Relaxed structures: Fm-3m DyH2(110) on P-4m2 InGaSb2(112) [zincblende (110)]

3 cells of DyH2(110) on 1 of InGaSb2(112), with [1-1-2] along [1-10]; the film is strained by +0.1% and −0.7% in the plane and +0.2% along its normal. The learned potential PET-MAD placed the film on the substrate, for up to three pairs of terminations. DFT then relaxed up to 6 Å on each side of the interface, with the rest of the substrate held and the rest of the film rigid, and the same atoms of each slab alone.

The interface (21 Dy, 10 Ga, 42 H, 10 In and 20 Sb atoms), relaxed in r2SCAN+rVV10:
103
Lattice="6.2857 0 0 0 8.9621 0 0 0 48" pbc="T T F"
Sb 1.496 8.559 6.917
Sb 1.278 4.318 7.068
In 2.678 1.993 7.76
Ga 2.702 6.405 7.824
Ga 0.04 4.2 9.441
Sb 4.767 6.367 9.447
In 0.081 8.692 9.393
Sb 4.758 2.045 9.602
Ga 3.143 1.987 11.732
Sb 1.571 4.149 11.655
In 3.143 6.468 11.732
Sb 1.571 8.787 11.81
Sb 4.714 1.944 13.895
In 0 4.263 13.973
Ga 0 8.745 13.973
Sb 4.714 6.583 14.05
Sb 1.571 8.702 16.135
In 3.143 2.059 16.213
Ga 3.143 6.54 16.213
Sb 1.571 4.378 16.29
Sb 4.714 6.498 18.376
Sb 4.714 2.174 18.53
Ga 0 4.336 18.453
In 0 8.817 18.453
Sb 1.571 4.294 20.616
Ga 3.143 2.132 20.693
In 3.143 6.613 20.693
Sb 1.571 8.932 20.771
Sb 4.68 2.078 22.913
Ga 0 8.915 22.901
In 0.038 4.346 22.957
Sb 4.779 6.703 22.965
Ga 3.142 6.745 25.048
Sb 1.493 8.819 25.092
In 3.207 2.083 25.346
Sb 1.683 4.495 25.261
Ga 5.862 4.465 26.827
Sb 4.533 6.754 27.315
In 0.341 8.696 27.699
Sb 4.701 2.299 27.848
H 0.773 4.159 29.805
Dy 4.881 4.888 29.936
Dy 2.857 7.837 29.897
H 2.812 1.104 29.973
Dy 0.765 1.854 29.956
H 2.843 5.649 29.993
H 4.864 7.026 30.167
H 1.089 8.815 30.578
H 5.531 3.067 30.951
H 5.968 1.087 31.72
Dy 3.896 1.869 31.724
H 1.775 2.61 31.728
H 3.819 4.12 31.692
Dy 1.801 4.88 31.723
H 5.959 5.569 31.713
H 1.792 7.063 31.7
H 3.841 8.598 31.709
Dy 5.96 7.84 31.798
H 2.844 1.109 33.534
Dy 0.749 1.862 33.634
H 4.934 2.621 33.559
H 0.718 4.093 33.553
Dy 4.898 4.856 33.605
H 2.811 5.6 33.569
H 4.926 7.072 33.598
Dy 2.842 7.819 33.602
H 0.76 8.601 33.584
H 5.977 1.111 35.398
Dy 3.877 1.861 35.397
H 1.779 2.61 35.396
H 3.882 4.099 35.398
Dy 1.782 4.848 35.397
H 5.97 5.597 35.396
H 1.786 7.086 35.398
Dy 5.973 7.836 35.397
H 3.874 8.584 35.396
H 2.849 1.12 37.239
Dy 0.735 1.86 37.224
H 4.904 2.596 37.239
H 0.754 4.107 37.239
Dy 4.925 4.847 37.224
H 2.808 5.583 37.239
H 4.944 7.095 37.239
Dy 2.83 7.835 37.224
H 0.713 8.57 37.239
H 5.965 1.103 39.073
Dy 3.875 1.858 39.125
H 1.784 2.614 39.071
H 3.87 4.09 39.073
Dy 1.78 4.845 39.125
H 5.974 5.601 39.071
H 1.775 7.078 39.073
Dy 5.971 7.833 39.125
H 3.879 8.589 39.071
Dy 0.737 1.859 40.741
Dy 4.927 4.846 40.741
Dy 2.832 7.834 40.741
H 2.79 1.069 41.051
H 4.965 2.637 41.058
H 0.694 4.056 41.051
H 2.87 5.624 41.058
H 4.885 7.044 41.051
H 0.775 8.611 41.058

The slab of P-4m2 InGaSb2(112) [zincblende (110)] alone (10 Ga, 10 In and 20 Sb atoms), relaxed in r2SCAN+rVV10:
40
Lattice="6.2857 0 0 0 8.9621 0 0 0 34.56" pbc="T T F"
Sb 1.496 8.559 6.856
Sb 1.278 4.318 7.007
In 2.678 1.993 7.698
Ga 2.702 6.405 7.762
In 0.081 8.692 9.331
Ga 0.04 4.2 9.38
Sb 4.767 6.367 9.385
Sb 4.758 2.045 9.541
Sb 1.571 4.149 11.594
Ga 3.143 1.987 11.671
In 3.143 6.468 11.671
Sb 1.571 8.787 11.748
Sb 4.714 1.944 13.834
In 0 4.263 13.911
Ga 0 8.745 13.911
Sb 4.714 6.583 13.989
Sb 1.571 8.702 16.074
In 3.143 2.059 16.151
Sb 1.571 4.378 16.229
Ga 3.143 6.54 16.151
Sb 4.714 6.498 18.314
Ga 0 4.336 18.392
In 0 8.817 18.392
Sb 4.714 2.174 18.469
Ga 3.143 2.132 20.632
Sb 1.571 4.294 20.554
In 3.143 6.613 20.632
Sb 1.571 8.932 20.709
Sb 4.665 2.057 22.838
In 6.257 4.364 22.844
Ga 6.277 8.883 22.849
Sb 4.715 6.71 22.96
Sb 1.578 8.804 25.011
Sb 1.605 4.49 25.134
Ga 3.171 6.661 25.159
In 3.181 2.153 25.259
Ga 5.836 4.453 26.772
In 5.79 8.859 26.872
Sb 4.384 6.524 27.542
Sb 4.619 2.307 27.704

The strained slab of Fm-3m DyH2(110) alone (21 Dy and 42 H atoms), relaxed in r2SCAN+rVV10:
63
Lattice="6.2857 0 0 0 8.9621 0 0 0 25.6" pbc="T T F"
H 2.834 1.107 7.239
H 4.986 2.661 7.239
H 0.739 4.095 7.239
H 2.891 5.648 7.239
H 4.929 7.082 7.239
H 0.796 8.636 7.239
Dy 0.767 1.884 7.507
Dy 4.958 4.872 7.507
Dy 2.863 7.859 7.507
H 5.983 1.117 9.149
Dy 3.91 1.885 9.118
H 1.836 2.653 9.149
H 3.888 4.104 9.149
Dy 1.815 4.872 9.118
H 6.027 5.64 9.149
H 1.792 7.092 9.149
Dy 6.005 7.86 9.118
H 3.932 8.628 9.149
H 2.88 1.142 10.98
Dy 0.766 1.886 10.98
H 4.938 2.63 10.981
H 0.785 4.13 10.98
Dy 4.956 4.873 10.98
H 2.842 5.617 10.981
H 4.975 7.117 10.981
Dy 2.861 7.861 10.98
H 0.747 8.604 10.981
H 6.008 1.137 12.803
Dy 3.908 1.887 12.802
H 1.81 2.635 12.802
H 3.912 4.125 12.803
Dy 1.813 4.874 12.802
H 6 5.623 12.802
H 1.817 7.112 12.803
Dy 6.004 7.862 12.802
H 3.905 8.61 12.802
H 2.88 1.146 14.644
Dy 0.766 1.886 14.629
H 4.934 2.622 14.644
H 0.785 4.133 14.644
Dy 4.956 4.873 14.629
H 2.839 5.609 14.644
H 4.975 7.12 14.644
Dy 2.861 7.861 14.629
H 0.744 8.596 14.644
H 5.996 1.129 16.479
Dy 3.906 1.884 16.53
H 1.815 2.64 16.476
H 3.901 4.116 16.479
Dy 1.811 4.871 16.53
H 6.005 5.627 16.476
H 1.806 7.103 16.479
Dy 6.002 7.859 16.53
H 3.91 8.615 16.476
Dy 0.768 1.885 18.146
Dy 4.958 4.872 18.146
Dy 2.863 7.859 18.146
H 2.821 1.095 18.457
H 4.996 2.663 18.463
H 0.725 4.082 18.457
H 2.901 5.65 18.463
H 4.916 7.07 18.457
H 0.806 8.637 18.463
